Relaxed surfaces of Ir2ZrSb2Sn (P-4m2)

Miller indices refer to the conventional cell with roughly a = 4.5 Å, c = 12.8 Å. A slab's termination, or an adsorbate's site, needn't be the most stable one. Unless it was free, the lattice is the bulk crystal's, which may come from another functional.

A (001) slab (8 Ir, 8 Sb, 4 Sn and 4 Zr atoms), relaxed in RPBE:
24
Lattice="6.4224 0 0 0 6.4224 0 0 0 28.0018" pbc="T T F"
Ir 0 0 7.94
Sb 4.815 1.607 9.171
Sn 1.652 1.652 9.152
Sb 1.607 4.815 9.171
Sn 4.77 4.77 9.152
Ir 3.211 0 10.863
Ir 0 3.211 10.863
Sb 1.601 1.601 12.426
Zr 4.818 1.605 12.378
Zr 1.605 4.818 12.378
Sb 4.822 4.822 12.426
Ir 0 0 13.997
Ir 3.211 3.211 14.005
Zr 1.607 1.607 15.624
Sb 4.812 1.611 15.576
Sb 1.611 4.812 15.576
Zr 4.816 4.816 15.624
Ir 3.211 0 17.139
Ir 0 3.211 17.139
Sb 1.604 1.604 18.831
Sn 4.864 1.559 18.85
Sb 4.818 4.818 18.831
Sn 1.559 4.864 18.85
Ir 3.211 3.211 20.062

A (001) slab with H added as an adsorbate (1 H, 8 Ir, 8 Sb, 4 Sn and 4 Zr atoms), relaxed in RPBE with the first 17 atoms held:
25
Lattice="6.4224 0 0 0 6.4224 0 0 0 28.0018" pbc="T T F"
Ir 0 0 6.69
Sb 4.815 1.607 7.921
Sn 1.652 1.652 7.902
Sb 1.607 4.815 7.921
Sn 4.77 4.77 7.902
Ir 3.211 0 9.613
Ir 0 3.211 9.613
Zr 4.818 1.605 11.128
Zr 1.605 4.818 11.128
Sb 1.601 1.601 11.176
Sb 4.822 4.822 11.176
Ir 0 0 12.747
Ir 3.211 3.211 12.755
Sb 4.812 1.611 14.326
Sb 1.611 4.812 14.326
Zr 1.607 1.607 14.374
Zr 4.816 4.816 14.374
Ir 0.017 3.205 15.898
Ir 3.216 6.405 15.898
Sn 1.556 4.867 17.542
Sn 4.876 1.547 17.627
Sb 1.568 1.59 17.611
Sb 4.834 4.856 17.61
Ir 3.148 3.278 18.838
H 2.304 4.129 19.936
